Relaxed surfaces of Zr5B8Cd4Pb (P-3m1)

Miller indices refer to the conventional cell with roughly a = 3.2 Å, c = 29.8 Å. A slab's termination, or an adsorbate's site, needn't be the most stable one. Unless it was free, the lattice is the bulk crystal's, which may come from another functional.

A (10-12) slab (48 B, 24 Cd, 6 Pb and 30 Zr atoms), relaxed in r2SCAN with the first 42 atoms held:
108
Lattice="3.1882 0 0 0 30.4385 0 0 0 35.6988" pbc="T T F"
B 0 0.071 15.003
Zr 1.594 5.398 15.05
Cd 0 10.514 15.058
Cd 1.594 16.418 15.211
Zr 0 21.534 15.219
B 1.594 26.861 15.266
B 0 3.556 15.646
Zr 0 24.952 15.849
B 1.594 30.344 15.908
Cd 0 7.732 16.416
B 1.594 23.036 16.432
Pb 1.594 13.216 16.492
Zr 0 28.435 16.492
B 1.594 3.396 16.552
Cd 0 18.699 16.567
Zr 0 1.48 17.134
B 1.594 26.526 17.075
B 0 22.876 17.338
B 1.594 30.009 17.718
Zr 0 4.897 17.765
Cd 1.594 10.013 17.773
Cd 0 15.917 17.926
Zr 1.594 21.033 17.934
B 0 26.36 17.981
B 1.594 3.055 18.361
Zr 1.594 24.451 18.564
B 0 29.843 18.623
Cd 1.594 7.231 19.131
B 0 22.535 19.147
Pb 0 12.715 19.207
Zr 1.594 27.934 19.207
B 0 2.895 19.267
Cd 1.594 18.198 19.283
Zr 1.594 0.979 19.85
B 0 26.025 19.791
B 1.594 22.375 20.053
B 0 29.508 20.433
Zr 1.594 4.396 20.48
Cd 0 9.512 20.488
Cd 1.594 15.416 20.641
Zr 0 20.532 20.649
B 1.594 25.859 20.696
B 1.594 4.882 7.872
B 0 4.786 8.352
Zr 1.594 2.813 9.034
Zr 1.594 6.333 9.638
B 0 1.104 9.734
B 0 4.472 10.212
Cd 1.594 17.905 10.205
B 1.594 0.841 10.477
Pb 1.594 14.832 10.493
Cd 0 20.281 10.714
Cd 0 8.761 10.877
B 1.594 4.323 11.114
Zr 0 29.385 11.088
Zr 0 2.454 11.764
B 1.594 27.646 11.772
Cd 1.594 10.92 12.2
B 1.594 0.521 12.303
Zr 0 5.861 12.302
Zr 1.594 22.179 12.516
B 0 27.365 12.524
Cd 0 16.826 12.65
B 1.594 4.046 12.941
B 0 0.365 13.198
Pb 0 13.576 13.219
Zr 1.594 25.508 13.161
Cd 1.594 19.284 13.603
Cd 1.594 8.223 13.697
B 0 3.888 13.846
B 0 23.567 13.761
Zr 1.594 28.935 13.828
Zr 1.594 1.971 14.437
B 0 27.032 14.371
B 1.594 23.401 14.629
B 0 2.53 21.07
Zr 0 23.96 21.261
B 1.594 29.337 21.327
B 1.594 2.363 21.938
B 1.594 22.042 21.852
Zr 0 27.434 21.871
Cd 0 17.707 22.002
Cd 0 6.646 22.096
Zr 0 0.422 22.538
Pb 1.594 12.354 22.48
B 1.594 25.566 22.501
B 0 21.884 22.757
Cd 1.594 9.104 23.048
Zr 0 3.751 23.183
B 1.594 29.004 23.175
Zr 1.594 20.07 23.397
B 0 25.409 23.396
Cd 0 15.01 23.499
Zr 1.594 23.476 23.935
B 0 28.723 23.927
B 0 21.607 24.584
Zr 1.594 26.984 24.61
Cd 1.594 17.17 24.822
Cd 1.594 5.65 24.985
Pb 0 11.098 25.206
B 0 25.09 25.222
Cd 0 8.026 25.493
B 1.594 21.458 25.487
B 1.594 24.826 25.965
Zr 0 19.597 26.061
Zr 0 23.118 26.665
B 1.594 21.145 27.347
B 0 21.049 27.827

A (01-11) slab (32 B, 16 Cd, 4 Pb and 20 Zr atoms), relaxed in r2SCAN with the first 47 atoms held:
72
Lattice="3.1882 0 0 -1.5941 30.0605 0 0 0 30.6393" pbc="T T F"
Cd 1.594 18.4 11.844
B 0 28.721 11.816
Zr 0 7.495 11.926
Zr 0 4.034 12.245
Cd 0 20.963 12.532
Zr 0 0.507 12.57
Cd 1.594 10.112 12.609
Zr 1.594 27.041 12.896
B 1.594 5.883 12.999
Zr 1.594 23.58 13.215
B 1.594 2.354 13.324
Cd 0 12.675 13.296
B 0 28.888 13.649
B 0 5.974 13.915
Pb 1.594 15.664 13.945
B 0 25.354 13.975
B 0 2.441 14.24
Cd 0 18.653 14.594
B 1.594 28.974 14.566
Zr 1.594 7.748 14.675
B 1.594 25.446 14.891
Zr 1.594 4.288 14.994
Zr 1.594 0.761 15.32
Cd 1.594 21.217 15.281
Cd 0 10.366 15.358
Zr 0 27.294 15.645
B 0 6.136 15.748
Cd 1.594 12.929 16.046
Zr 0 23.834 15.964
B 0 2.608 16.074
B 1.594 29.141 16.399
B 1.594 6.228 16.664
Pb 0 15.918 16.694
B 1.594 25.608 16.725
B 1.594 2.694 16.99
Cd 1.594 18.907 17.343
B 0 29.228 17.315
Zr 0 8.002 17.424
B 0 25.699 17.641
Zr 0 4.541 17.744
Cd 0 21.47 18.031
Zr 0 1.014 18.069
Cd 1.594 10.619 18.107
Zr 1.594 27.548 18.394
Zr 1.594 24.087 18.714
B 1.594 2.861 18.823
Cd 0 13.182 18.795
B 1.594 5.393 7.886
B 0 5.438 8.387
Zr 1.594 7.255 9.208
Zr 1.594 3.744 9.531
Cd 0 9.945 9.795
Zr 1.594 0.168 9.935
B 0 5.62 10.251
Cd 1.594 12.418 10.51
B 0 2.062 10.601
Pb 0 15.299 10.906
B 1.594 28.754 10.987
B 1.594 5.698 11.156
B 1.594 2.141 11.483
B 0 29.4 19.178
B 0 2.911 19.381
B 0 25.886 19.479
Pb 1.594 16.249 19.734
B 1.594 29.381 19.979
Cd 0 19.15 20.121
B 1.594 25.977 20.387
Cd 1.594 21.619 20.854
Zr 0 27.89 21.099
Zr 0 24.307 21.421
B 1.594 26.143 22.26
B 0 26.169 22.744
